Relaxed structures from a DFT study of these cases:
- the reaction O-H* + Ru(tmm)(CO)3 → O-Ru(CO)3(tmm·H)* (Ru(tmm)(CO)3 = tricarbonyl(trimethylenemethane)ruthenium) at a full inhibitor layer of bis(dimethylamino)dimethylsilane (bound by SiMe2(NMe2)2 + H* → SiC4H12N* + C2H7N; 2.3 per nm²), less one molecule per cell, on hydroxylated monoclinic ZrO2(-111), with 4.5 bridging OH per nm²
- tricarbonyl(trimethylenemethane)ruthenium adsorbed on a full inhibitor layer of bis(dimethylamino)dimethylsilane (bound by SiMe2(NMe2)2 + H* → SiC4H12N* + C2H7N; 2.3 per nm²), less one molecule per cell, on hydroxylated monoclinic ZrO2(-111), with 4.5 bridging OH per nm²
- the reaction Ru(tmm)(CO)3 → Ru(tmm)(CO)2* + CO (Ru(tmm)(CO)3 = tricarbonyl(trimethylenemethane)ruthenium) at a full inhibitor layer of bis(dimethylamino)dimethylsilane (bound by SiMe2(NMe2)2 + H* → SiC4H12N* + C2H7N; 2.3 per nm²), less one molecule per cell, on hydroxylated monoclinic ZrO2(-111), with 4.5 bridging OH per nm²
- the reaction O-H* + Ru(tmm)(CO)3 → O-Ru(CO)3(tmm·H)* (Ru(tmm)(CO)3 = tricarbonyl(trimethylenemethane)ruthenium) at a full inhibitor layer of bis(dimethylamino)dimethylsilane (bound by SiMe2(NMe2)2 + H* → SiC4H12N* + C2H7N; 2.3 per nm²) on hydroxylated monoclinic ZrO2(-111), with 4.5 bridging OH per nm²
- tricarbonyl(trimethylenemethane)ruthenium adsorbed on a full inhibitor layer of bis(dimethylamino)dimethylsilane (bound by SiMe2(NMe2)2 + H* → SiC4H12N* + C2H7N; 2.3 per nm²) on hydroxylated monoclinic ZrO2(-111), with 4.5 bridging OH per nm²
- the reaction Ru(tmm)(CO)3 → Ru(tmm)(CO)2* + CO (Ru(tmm)(CO)3 = tricarbonyl(trimethylenemethane)ruthenium) at a full inhibitor layer of bis(dimethylamino)dimethylsilane (bound by SiMe2(NMe2)2 + H* → SiC4H12N* + C2H7N; 2.3 per nm²) on hydroxylated monoclinic ZrO2(-111), with 4.5 bridging OH per nm²

They can include metastable forms and reference structures, such as a clean host or a free molecule. Learned potentials proposed many of the starting structures, and made any amorphous part.

A slab (C15H40N2O81RuSi2Zr36), relaxed in r2SCAN+rVV10 with the first 45 atoms held:
177
Lattice="11.9703 0 0 -4.9808 11.1149 0 0 0 30" pbc="T T F"
H 0.136 2.003 6.001
H 6.455 5.707 6.001
H 0.808 9.414 6
H 7.439 2.711 6.131
H 1.79 6.416 6.131
H -3.862 10.115 6.135
O -0.314 2.757 6.399
O 6.005 6.461 6.4
O 0.357 10.167 6.4
O 7.946 3.331 6.665
O 2.297 7.037 6.664
O -3.355 10.739 6.665
O 10.665 0.424 7.316
O 5.014 4.129 7.315
O -0.636 7.834 7.316
O 4.149 0.677 7.63
O 8.146 0.699 7.563
Zr 9.684 2.355 7.648
O -1.501 4.382 7.631
O 2.496 4.404 7.561
Zr 4.033 6.059 7.648
O -3.155 8.109 7.562
O 4.819 8.087 7.63
Zr -1.617 9.764 7.648
Zr 3.741 2.632 8.046
Zr -1.91 6.337 8.046
Zr 4.411 10.042 8.046
Zr 6.226 0.108 8.101
Zr 0.575 3.813 8.1
Zr 6.894 7.518 8.101
O 1.751 2.014 8.175
O 8.07 5.719 8.178
O 2.42 9.424 8.178
Zr 0.501 0.4 8.405
Zr 6.821 4.106 8.405
Zr 1.17 7.811 8.405
O 5.89 2.14 8.743
O 0.24 5.845 8.743
O 6.559 9.55 8.743
O -0.659 2.231 9.026
O 5.661 5.936 9.027
O 0.01 9.641 9.027
O 8.57 3.07 9.241
O 2.919 6.775 9.241
O -2.731 10.48 9.241
O 3.788 2.989 9.991
O -1.86 6.696 9.993
O 4.456 10.401 9.987
O 6.673 0.175 10.307
O 1.022 3.881 10.316
O 7.343 7.585 10.31
O 0.247 0.315 10.538
O 6.569 4.022 10.541
O 0.919 7.723 10.536
Zr 5.554 2.028 10.851
Zr -0.101 5.736 10.861
Zr 6.226 9.437 10.851
O 4.258 0.465 11.106
O -1.397 4.175 11.106
O 4.922 7.877 11.103
Zr 0.403 9.725 11.137
Zr -0.268 2.323 11.165
Zr 6.053 6.029 11.161
Zr 8.616 3.541 11.273
Zr 2.969 7.238 11.27
Zr -2.688 10.943 11.273
O 9.731 1.739 11.387
O 4.081 5.437 11.388
O -1.563 9.144 11.381
Zr 8.429 0.164 11.574
Zr 2.776 3.861 11.58
Zr -2.867 7.573 11.584
O 1.804 1.843 11.903
O 8.127 5.562 11.903
O 2.467 9.259 11.9
O 7.295 1.985 12.074
O 1.647 5.688 12.081
O -4.006 9.39 12.07
O 4.583 2.996 12.434
O -1.052 6.721 12.449
O 5.251 10.421 12.42
O -0.234 2.693 13.188
O 6.082 6.392 13.184
O 0.419 10.078 13.175
O 8.899 3.615 13.501
O 3.251 7.317 13.503
O -2.394 10.994 13.485
O 8.094 0.023 13.672
O 2.447 3.721 13.678
O -3.167 7.459 13.681
Zr 1.5 1.734 14.056
Zr 7.812 5.456 14.054
Zr 2.183 9.148 14.052
Zr 7.707 2.002 14.362
Zr 4.559 3.269 14.395
Zr 2.045 5.697 14.355
Zr -1.084 6.996 14.425
O 6.346 8.855 14.436
Zr -3.624 9.401 14.395
Zr 5.232 10.689 14.379
O 5.704 1.443 14.47
O 0.04 5.161 14.483
O 0.274 0.143 14.565
O 6.595 3.85 14.566
O 0.945 7.565 14.557
Zr -1.292 3.575 14.749
Zr -0.596 10.967 14.667
O 9.813 1.602 14.823
O 4.157 5.294 14.824
Zr 5.028 7.266 14.754
O -1.528 9.058 15.037
O 3.296 1.718 15.121
O -2.35 5.459 15.107
O 3.971 9.16 15.119
O 0.494 2.736 15.719
O 6.809 6.452 15.709
O 1.144 10.146 15.726
H 1.025 3.453 16.111
H 7.328 7.204 16.085
H 1.661 10.874 16.115
O 7.705 1.593 16.394
O 2.029 5.249 16.381
O -3.853 8.806 16.371
H 11.14 0.661 16.846
H 5.42 4.279 16.843
H -2.982 8.749 16.776
H 7.835 4.267 16.998
H 2.118 7.906 16.979
H 4.852 10.566 17.028
H 4.096 3.096 17.117
O -0.62 6.933 17.075
N 9.73 3.329 17.229
N 4.037 7.001 17.199
H 3.428 9.03 17.321
O 3.907 0.088 17.398
C 10.254 0.386 17.424
Si 8.932 1.719 17.444
Si 3.245 5.394 17.439
H 9.157 5.367 17.369
C 4.545 4.041 17.454
C 3.04 8.04 17.548
C 8.748 4.381 17.584
H 5.705 8.151 17.821
H -0.547 4.433 17.87
H 5.933 6.408 17.947
H -0.366 2.681 17.982
C -0.868 7.634 17.951
C -1.068 3.502 18.114
C 5.208 7.21 18.076
C -1.175 10.334 18.142
H 10.584 0.137 18.437
H 4.902 3.846 18.47
H 2.807 7.993 18.617
H 8.49 4.325 18.65
C 2.455 5.378 19.144
H 4.908 7.268 19.131
C 8.171 1.657 19.158
H 7.28 2.283 19.234
H -1.375 3.555 19.168
H 1.556 6 19.168
H 7.864 0.623 19.348
Ru -1.289 8.863 19.341
H 2.145 4.354 19.375
C -3.2 8.64 19.384
O 7.651 8.508 19.564
H 3.126 5.703 19.944
H 8.865 1.936 19.954
H 1.385 8.226 20.088
H 1.17 10.051 20.172
C 0.733 9.066 20.284
H -0.321 6.725 20.97
C -0.951 7.586 21.158
C -0.348 8.882 21.201
H -0.87 10.987 21.202
C -1.258 9.979 21.29
H -1.848 7.406 21.738
H -2.163 9.864 21.873

A slab (C8H34N2O78Si2Zr36), relaxed in r2SCAN+rVV10 with the first 45 atoms held:
160
Lattice="11.9703 0 0 -4.9808 11.1149 0 0 0 27.5" pbc="T T F"
H 0.136 2.003 6.001
H 6.455 5.707 6.001
H 0.808 9.414 6
H 7.439 2.711 6.131
H 1.79 6.416 6.131
H -3.862 10.115 6.135
O -0.314 2.757 6.399
O 6.005 6.461 6.4
O 0.357 10.167 6.4
O 7.946 3.331 6.665
O 2.297 7.037 6.664
O -3.355 10.739 6.665
O 10.665 0.424 7.316
O 5.014 4.129 7.315
O -0.636 7.834 7.316
O 4.149 0.677 7.63
O 8.146 0.699 7.563
Zr 9.684 2.355 7.648
O -1.501 4.382 7.631
O 2.496 4.404 7.561
Zr 4.033 6.059 7.648
O -3.155 8.109 7.562
O 4.819 8.087 7.63
Zr -1.617 9.764 7.647
Zr 3.741 2.632 8.046
Zr -1.91 6.337 8.046
Zr 4.411 10.042 8.046
Zr 6.226 0.108 8.101
Zr 0.575 3.813 8.1
Zr 6.894 7.518 8.101
O 1.751 2.014 8.175
O 8.07 5.719 8.178
O 2.42 9.424 8.178
Zr 0.501 0.4 8.405
Zr 6.821 4.106 8.405
Zr 1.17 7.811 8.405
O 5.89 2.14 8.743
O 0.24 5.845 8.743
O 6.559 9.55 8.743
O -0.659 2.231 9.026
O 5.661 5.936 9.027
O 0.01 9.641 9.027
O 8.57 3.07 9.241
O 2.919 6.775 9.241
O -2.731 10.48 9.241
O 3.787 2.989 9.993
O -1.859 6.694 9.991
O 4.454 10.403 9.987
O 6.673 0.174 10.308
O 1.024 3.88 10.316
O 7.34 7.584 10.308
O 0.247 0.318 10.538
O 6.569 4.022 10.541
O 0.92 7.72 10.535
Zr 5.553 2.029 10.854
Zr -0.096 5.731 10.856
Zr 6.223 9.438 10.852
O 4.26 0.464 11.113
O -1.395 4.176 11.108
O 4.921 7.876 11.104
Zr 0.407 9.722 11.128
Zr -0.268 2.323 11.169
Zr 6.052 6.028 11.165
Zr 8.616 3.542 11.273
Zr 2.97 7.236 11.273
Zr -2.69 10.943 11.273
O 9.732 1.741 11.39
O 4.081 5.436 11.391
O -1.563 9.144 11.376
Zr 8.43 0.164 11.577
Zr 2.777 3.857 11.588
Zr -2.874 7.578 11.574
O 1.806 1.843 11.908
O 8.127 5.564 11.902
O 2.47 9.255 11.903
O 7.299 1.988 12.071
O 1.647 5.682 12.086
O -4.009 9.393 12.062
O 4.58 2.994 12.438
O -1.048 6.727 12.435
O 5.25 10.422 12.421
O -0.229 2.693 13.192
O 6.083 6.394 13.186
O 0.423 10.059 13.165
O 8.902 3.628 13.508
O 3.244 7.318 13.51
O -2.401 10.991 13.481
O 8.09 0.02 13.675
O 2.453 3.709 13.694
O -3.168 7.465 13.668
Zr 1.501 1.729 14.064
Zr 7.812 5.464 14.056
Zr 2.185 9.145 14.06
O 5.703 1.441 14.445
Zr 7.707 2.007 14.361
Zr 4.559 3.261 14.404
Zr 2.048 5.695 14.369
Zr -1.083 7.006 14.394
O 6.342 8.853 14.431
Zr -3.628 9.397 14.408
Zr 5.229 10.69 14.382
O 0.041 5.166 14.485
O 0.272 0.141 14.568
O 6.592 3.853 14.557
O 0.943 7.566 14.585
Zr -0.593 10.956 14.636
O 9.814 1.604 14.807
Zr -1.292 3.581 14.754
O 4.16 5.293 14.816
Zr 5.027 7.265 14.764
O -1.526 9.054 15.032
O -2.339 5.485 15.111
O 3.968 9.161 15.128
O 3.303 1.685 15.156
O 0.495 2.735 15.72
O 6.808 6.455 15.711
O 1.12 10.168 15.731
H 1.026 3.444 16.124
H 7.327 7.206 16.095
H 1.644 10.893 16.114
O 7.703 1.615 16.386
O 2.037 5.258 16.39
O -3.862 8.794 16.37
H 11.122 0.672 16.838
H 5.422 4.286 16.811
H -3.022 8.755 16.836
H 7.841 4.302 16.963
H 2.132 7.919 16.988
H 4.826 10.586 17.032
H 4.103 3.098 17.103
N 9.73 3.35 17.206
N 4.042 7.001 17.22
C 10.238 0.404 17.421
Si 8.923 1.743 17.447
C 4.557 4.043 17.434
H 9.166 5.389 17.369
H 3.442 9.029 17.376
Si 3.252 5.39 17.456
C 8.747 4.403 17.562
C 3.043 8.038 17.577
H -0.552 4.465 17.841
H 5.719 8.134 17.861
H -0.364 2.713 17.968
H 5.931 6.387 17.969
C -1.069 3.532 18.092
C 5.214 7.194 18.105
H 10.574 0.158 18.433
H 4.932 3.843 18.442
H 8.475 4.333 18.622
H 2.783 7.974 18.641
H -1.376 3.594 19.143
C 8.164 1.707 19.156
H 7.277 2.338 19.223
C 2.484 5.337 19.163
H 1.601 5.974 19.237
H 4.908 7.24 19.158
H 7.848 0.68 19.368
H 2.164 4.31 19.363
H 8.86 1.998 19.946
H 3.179 5.617 19.958

A slab (C15H40N2O81RuSi2Zr36), relaxed in r2SCAN+rVV10 with the first 45 atoms held:
177
Lattice="11.9703 0 0 -4.9808 11.1149 0 0 0 30" pbc="T T F"
H 0.136 2.003 6.001
H 6.455 5.707 6.001
H 0.808 9.414 6
H 7.439 2.711 6.131
H 1.79 6.416 6.131
H -3.862 10.115 6.135
O -0.314 2.757 6.399
O 6.005 6.461 6.4
O 0.357 10.167 6.4
O 7.946 3.331 6.665
O 2.297 7.037 6.664
O -3.355 10.739 6.665
O 10.665 0.424 7.316
O 5.014 4.129 7.315
O -0.636 7.834 7.316
O 4.149 0.677 7.63
O 8.146 0.699 7.563
Zr 9.684 2.355 7.648
O -1.501 4.382 7.631
O 2.496 4.404 7.561
Zr 4.033 6.059 7.648
O -3.155 8.109 7.562
O 4.819 8.087 7.63
Zr -1.617 9.764 7.648
Zr 3.741 2.632 8.046
Zr -1.91 6.337 8.046
Zr 4.411 10.042 8.046
Zr 6.226 0.108 8.101
Zr 0.575 3.813 8.1
Zr 6.894 7.518 8.101
O 1.751 2.014 8.175
O 8.07 5.719 8.178
O 2.42 9.424 8.178
Zr 0.501 0.4 8.405
Zr 6.821 4.106 8.405
Zr 1.17 7.811 8.405
O 5.89 2.14 8.743
O 0.24 5.845 8.743
O 6.559 9.55 8.743
O -0.659 2.231 9.026
O 5.661 5.936 9.027
O 0.01 9.641 9.027
O 8.57 3.07 9.241
O 2.919 6.775 9.241
O -2.731 10.48 9.241
O 3.79 2.991 9.989
O -1.871 6.708 9.995
O 4.46 10.408 9.988
O 6.678 0.175 10.305
O 1.022 3.879 10.314
O 7.341 7.572 10.307
O 0.244 0.319 10.536
O 6.576 4.029 10.544
O 0.919 7.72 10.533
Zr 6.238 9.431 10.849
Zr 5.553 2.024 10.852
Zr -0.112 5.74 10.853
O 4.258 0.465 11.118
O -1.398 4.173 11.1
O 4.923 7.872 11.089
Zr 0.408 9.723 11.119
Zr -0.265 2.319 11.162
Zr 6.055 6.034 11.165
Zr 8.619 3.544 11.27
Zr 2.974 7.237 11.264
Zr -2.699 10.925 11.285
O 9.735 1.735 11.396
O 4.087 5.436 11.396
O -1.553 9.145 11.389
Zr 8.436 0.156 11.573
Zr 2.777 3.859 11.573
Zr -2.884 7.599 11.618
O 1.81 1.836 11.907
O 8.127 5.574 11.923
O 2.481 9.253 11.889
O -4.008 9.389 12.029
O 7.303 1.985 12.066
O 1.648 5.686 12.075
O 4.586 3.001 12.426
O -1.073 6.719 12.431
O 5.258 10.38 12.444
O 0.459 10.092 13.143
O -0.234 2.684 13.184
O 6.099 6.448 13.199
O 8.907 3.625 13.493
O 3.273 7.317 13.491
O -2.41 10.985 13.525
O 8.101 0.023 13.67
O 2.459 3.713 13.673
O -3.174 7.496 13.755
Zr 2.198 9.146 14.038
Zr 1.505 1.737 14.051
Zr 7.833 5.468 14.055
Zr 7.71 2.009 14.336
Zr 2.049 5.692 14.335
O 5.71 1.449 14.418
Zr 4.569 3.274 14.385
O 0.043 5.152 14.44
Zr -1.07 6.989 14.393
Zr 5.249 10.69 14.394
O 6.597 3.865 14.539
O 0.97 7.555 14.518
O 0.262 0.176 14.576
Zr -0.571 10.961 14.605
Zr -1.288 3.572 14.743
O 6.387 8.86 14.652
Zr -3.581 9.448 14.672
O 9.801 1.601 14.827
O 4.158 5.299 14.826
Zr 5.018 7.271 14.757
O -1.416 9.02 14.98
O 3.325 1.713 15.138
O -2.341 5.454 15.118
O 3.966 9.157 15.114
O 0.493 2.763 15.712
O 1.131 10.174 15.724
O 6.779 6.386 15.766
H 1.018 3.501 16.081
H 1.66 10.913 16.077
H 7.285 7.089 16.196
O 7.63 1.616 16.37
O 1.987 5.183 16.351
O -3.501 9.455 16.616
H 10.953 0.594 16.831
H 5.385 4.338 16.869
O -0.526 7.037 16.947
H 1.97 7.869 16.908
H 2.367 1.265 16.968
H 7.793 4.301 17.001
H 4.102 3.113 17.132
H 4.63 10.553 17.069
N 9.663 3.318 17.237
N 3.89 7.006 17.205
C -1.268 7.836 17.317
H 3.24 9.018 17.304
C 10.083 0.354 17.446
Si 3.162 5.372 17.446
H 9.148 5.362 17.367
H 0.809 0.603 17.48
Si 8.818 1.736 17.459
C 4.516 4.072 17.476
C 2.86 8.022 17.518
C 8.708 4.391 17.587
H 4.292 0.21 17.692
C 1.753 1.012 17.826
H 5.539 8.186 17.821
H -0.605 4.401 17.885
H -0.442 2.647 17.969
H 5.764 6.436 17.975
C -1.134 3.47 18.12
C 5.044 7.242 18.085
Ru -2.443 8.942 18.323
H 1.551 1.937 18.376
H 10.441 0.112 18.451
H 4.87 3.89 18.495
C -1.188 10.872 18.542
H 2.575 7.973 18.577
H 8.449 4.35 18.652
C 2.441 0.087 18.762
C 8.276 7.613 18.881
C 2.354 5.322 19.138
H 4.744 7.313 19.14
C 8.019 1.709 19.152
H 7.153 2.372 19.203
H -1.432 3.511 19.177
H 1.453 5.937 19.181
H 7.663 0.692 19.345
H 2.055 4.292 19.353
H -0.522 10.619 19.358
O 7.659 6.842 19.458
C -3.316 10.517 19.724
H -4.383 10.705 19.719
C -1.432 8.43 19.818
H 3.023 5.635 19.944
H 8.703 1.97 19.964
O -0.796 8.086 20.707
H -2.904 10.243 20.687

A slab (C15H40N2O81RuSi2Zr36), relaxed in r2SCAN+rVV10 with the first 45 atoms held:
177
Lattice="11.9703 0 0 -4.9808 11.1149 0 0 0 30" pbc="T T F"
H 0.136 2.003 6.001
H 6.455 5.707 6.001
H 0.808 9.414 6
H 7.439 2.711 6.131
H 1.79 6.416 6.131
H -3.862 10.115 6.135
O -0.314 2.757 6.399
O 6.005 6.461 6.4
O 0.357 10.167 6.4
O 7.946 3.331 6.665
O 2.297 7.037 6.664
O -3.355 10.739 6.665
O 10.665 0.424 7.316
O 5.014 4.129 7.315
O -0.636 7.834 7.316
O 4.149 0.677 7.63
O 8.146 0.699 7.563
Zr 9.684 2.355 7.648
O -1.501 4.382 7.631
O 2.496 4.404 7.561
Zr 4.033 6.059 7.648
O -3.155 8.109 7.562
O 4.819 8.087 7.63
Zr -1.617 9.764 7.648
Zr 3.741 2.632 8.046
Zr -1.91 6.337 8.046
Zr 4.411 10.042 8.046
Zr 6.226 0.108 8.101
Zr 0.575 3.813 8.1
Zr 6.894 7.518 8.101
O 1.751 2.014 8.175
O 8.07 5.719 8.178
O 2.42 9.424 8.178
Zr 0.501 0.4 8.405
Zr 6.821 4.106 8.405
Zr 1.17 7.811 8.405
O 5.89 2.14 8.743
O 0.24 5.845 8.743
O 6.559 9.55 8.743
O -0.659 2.231 9.026
O 5.661 5.936 9.027
O 0.01 9.641 9.027
O 8.57 3.07 9.241
O 2.919 6.775 9.241
O -2.731 10.48 9.241
O 3.79 2.99 9.989
O -1.871 6.707 9.995
O 4.46 10.407 9.988
O 6.678 0.175 10.305
O 1.022 3.879 10.315
O 7.34 7.572 10.307
O 0.244 0.319 10.536
O 6.576 4.029 10.544
O 0.919 7.72 10.533
Zr 6.238 9.431 10.849
Zr 5.553 2.024 10.852
Zr -0.112 5.74 10.853
O 4.258 0.465 11.12
O -1.398 4.173 11.102
O 4.923 7.872 11.091
Zr 0.409 9.723 11.118
Zr -0.265 2.318 11.162
Zr 6.055 6.034 11.165
Zr 8.619 3.543 11.27
Zr 2.974 7.236 11.264
Zr -2.699 10.925 11.285
O 9.735 1.735 11.395
O 4.087 5.436 11.395
O -1.554 9.145 11.388
Zr 8.436 0.156 11.574
Zr 2.777 3.859 11.574
Zr -2.884 7.599 11.618
O 1.809 1.835 11.908
O 8.127 5.574 11.924
O 2.481 9.252 11.89
O -4.008 9.389 12.028
O 7.303 1.985 12.066
O 1.648 5.686 12.075
O 4.586 3.003 12.425
O -1.073 6.721 12.432
O 5.259 10.383 12.443
O 0.458 10.088 13.143
O -0.235 2.679 13.186
O 6.098 6.444 13.2
O 8.906 3.624 13.494
O 3.272 7.317 13.492
O -2.413 10.984 13.526
O 8.1 0.022 13.67
O 2.457 3.711 13.672
O -3.174 7.495 13.754
Zr 2.197 9.145 14.039
Zr 1.503 1.735 14.053
Zr 7.832 5.467 14.056
Zr 7.709 2.009 14.336
Zr 2.048 5.691 14.334
O 5.709 1.448 14.415
Zr 4.568 3.273 14.385
O 0.042 5.151 14.438
Zr -1.07 6.989 14.394
Zr 5.249 10.689 14.394
O 6.596 3.865 14.541
O 0.969 7.554 14.521
O 0.263 0.173 14.587
O 6.384 8.858 14.64
Zr -0.572 10.96 14.603
Zr -1.288 3.57 14.744
Zr -3.583 9.442 14.673
O 9.8 1.6 14.828
O 4.156 5.298 14.826
Zr 5.017 7.269 14.757
O -1.419 9.022 14.982
O 3.325 1.712 15.137
O -2.341 5.454 15.118
O 3.966 9.156 15.116
O 0.493 2.763 15.713
O 1.13 10.175 15.723
O 6.78 6.391 15.767
H 1.018 3.502 16.08
H 1.658 10.914 16.076
H 7.286 7.097 16.192
O 7.626 1.616 16.37
O 1.984 5.179 16.35
O -3.518 9.415 16.618
H 10.946 0.592 16.834
H 5.383 4.337 16.869
H 1.965 7.867 16.907
H 2.378 1.241 16.968
H 7.791 4.299 17.003
O -0.528 7.024 16.951
H 4.101 3.111 17.132
H 4.622 10.552 17.069
N 9.661 3.315 17.237
N 3.885 7.004 17.204
C -1.277 7.812 17.329
H 3.234 9.016 17.304
C 10.076 0.352 17.448
H 0.813 0.563 17.437
Si 3.159 5.369 17.445
H 9.147 5.36 17.366
Si 8.813 1.736 17.459
C 4.514 4.07 17.476
C 2.855 8.019 17.517
C 8.707 4.389 17.587
H 4.285 0.175 17.717
C 1.744 0.979 17.809
H 5.535 8.183 17.82
H -0.607 4.396 17.888
H -0.445 2.642 17.968
H 5.758 6.434 17.974
C -1.136 3.465 18.12
C 5.039 7.239 18.085
Ru -2.463 8.909 18.331
H 1.519 1.9 18.356
H 10.432 0.109 18.453
H 4.868 3.889 18.495
H 2.568 7.97 18.576
C -1.209 10.842 18.562
H 8.45 4.348 18.653
C 2.417 0.056 18.759
C 8.258 7.577 18.887
C 2.35 5.317 19.136
H 4.739 7.311 19.14
C 8.015 1.712 19.154
H 7.154 2.38 19.207
H -1.434 3.505 19.177
H 1.449 5.932 19.18
H 7.653 0.697 19.346
H 2.049 4.286 19.348
H -0.557 10.589 19.389
O 7.644 6.807 19.467
C -3.355 10.488 19.711
H -4.422 10.675 19.687
C -1.464 8.405 19.837
H 3.018 5.626 19.944
H 8.703 1.968 19.964
O -0.831 8.061 20.727
H -2.959 10.219 20.682

A slab (C8H34N2O78Si2Zr36), relaxed in r2SCAN+rVV10 with the first 45 atoms held:
160
Lattice="11.9703 0 0 -4.9808 11.1149 0 0 0 27.5" pbc="T T F"
H 0.136 2.003 6.001
H 6.455 5.707 6.001
H 0.808 9.414 6
H 7.439 2.711 6.131
H 1.79 6.416 6.131
H -3.862 10.115 6.135
O -0.314 2.757 6.399
O 6.005 6.461 6.4
O 0.357 10.167 6.4
O 7.946 3.331 6.665
O 2.297 7.037 6.664
O -3.355 10.739 6.665
O 10.665 0.424 7.316
O 5.014 4.129 7.315
O -0.636 7.834 7.316
O 4.149 0.677 7.63
O 8.146 0.699 7.563
Zr 9.684 2.355 7.648
O -1.501 4.382 7.631
O 2.496 4.404 7.561
Zr 4.033 6.059 7.648
O -3.155 8.109 7.562
O 4.819 8.087 7.63
Zr -1.617 9.764 7.647
Zr 3.741 2.632 8.046
Zr -1.91 6.337 8.046
Zr 4.411 10.042 8.046
Zr 6.226 0.108 8.101
Zr 0.575 3.813 8.1
Zr 6.894 7.518 8.101
O 1.751 2.014 8.175
O 8.07 5.719 8.178
O 2.42 9.424 8.178
Zr 0.501 0.4 8.405
Zr 6.821 4.106 8.405
Zr 1.17 7.811 8.405
O 5.89 2.14 8.743
O 0.24 5.845 8.743
O 6.559 9.55 8.743
O -0.659 2.231 9.026
O 5.661 5.936 9.027
O 0.01 9.641 9.027
O 8.57 3.07 9.241
O 2.919 6.775 9.241
O -2.731 10.48 9.241
O 3.789 2.994 9.992
O -1.861 6.699 9.992
O 4.456 10.405 9.986
O 6.674 0.175 10.307
O 1.024 3.882 10.316
O 7.342 7.583 10.309
O 0.247 0.318 10.538
O 6.57 4.023 10.541
O 0.919 7.72 10.535
Zr 6.227 9.436 10.849
Zr 5.552 2.029 10.854
Zr -0.099 5.734 10.856
O 4.258 0.465 11.103
O -1.397 4.175 11.102
O 4.922 7.874 11.099
Zr 0.406 9.724 11.129
Zr -0.266 2.324 11.168
Zr 6.052 6.029 11.165
Zr 8.617 3.54 11.271
Zr 2.97 7.236 11.272
Zr -2.691 10.944 11.273
O 9.734 1.737 11.394
O 4.084 5.436 11.394
O -1.562 9.146 11.384
Zr 8.428 0.162 11.573
Zr 2.778 3.859 11.587
Zr -2.875 7.58 11.583
O 1.807 1.847 11.903
O 8.127 5.563 11.904
O 2.471 9.254 11.9
O 7.3 1.987 12.07
O 1.647 5.684 12.085
O -4.009 9.393 12.063
O 4.582 2.992 12.439
O -1.058 6.72 12.439
O 5.245 10.403 12.418
O -0.223 2.707 13.187
O 6.091 6.407 13.191
O 0.44 10.09 13.159
O 8.907 3.626 13.503
O 3.254 7.319 13.507
O -2.393 11.006 13.482
O 8.095 0.023 13.672
O 2.459 3.715 13.692
O -3.183 7.462 13.688
Zr 7.824 5.457 14.05
Zr 1.507 1.735 14.061
Zr 2.186 9.148 14.057
Zr 7.712 2.007 14.36
Zr 4.564 3.263 14.404
Zr 2.051 5.696 14.368
Zr -1.082 7.005 14.399
Zr -3.594 9.415 14.422
Zr 5.232 10.692 14.371
O 0.266 0.153 14.525
O 5.711 1.446 14.455
O 0.048 5.164 14.494
O 6.352 8.859 14.496
O 6.598 3.856 14.557
O 0.951 7.564 14.572
Zr -0.586 10.958 14.642
O 9.819 1.604 14.807
Zr -1.285 3.58 14.754
O 4.167 5.297 14.824
Zr 5.026 7.271 14.758
O -1.497 9.034 14.955
O -2.339 5.475 15.113
O 3.964 9.162 15.126
O 3.31 1.693 15.154
O 0.498 2.728 15.72
O 6.816 6.44 15.73
O 1.124 10.164 15.729
H 1.029 3.437 16.126
H 7.358 7.14 16.134
H 1.649 10.886 16.118
O 7.717 1.609 16.388
O 2.038 5.253 16.388
O -3.718 9.149 16.434
H 11.135 0.673 16.813
H 5.424 4.292 16.821
H 7.431 9.424 16.852
H 7.861 4.296 16.972
H 2.122 7.913 16.989
H 4.836 10.579 17.016
H 4.112 3.097 17.114
N 9.748 3.339 17.212
N 4.033 7.001 17.234
C 10.261 0.392 17.406
Si 8.941 1.734 17.443
C 4.56 4.045 17.444
H 9.189 5.378 17.389
H 3.425 9.027 17.382
Si 3.246 5.385 17.46
C 8.766 4.392 17.573
C 3.028 8.035 17.584
H -0.533 4.451 17.85
H 5.667 8.154 17.926
H -0.346 2.698 17.972
H 5.93 6.406 17.974
C -1.05 3.517 18.098
C 5.191 7.189 18.131
H 10.603 0.149 18.416
H 4.934 3.849 18.453
H 8.493 4.315 18.633
H 2.761 7.972 18.645
C 8.194 1.677 19.157
H 7.31 2.311 19.238
H -1.357 3.577 19.15
C 2.469 5.327 19.162
H 1.585 5.962 19.233
H 4.882 7.197 19.185
H 7.874 0.65 19.359
H 2.148 4.298 19.356
H 8.896 1.957 19.946
H 3.157 5.602 19.966
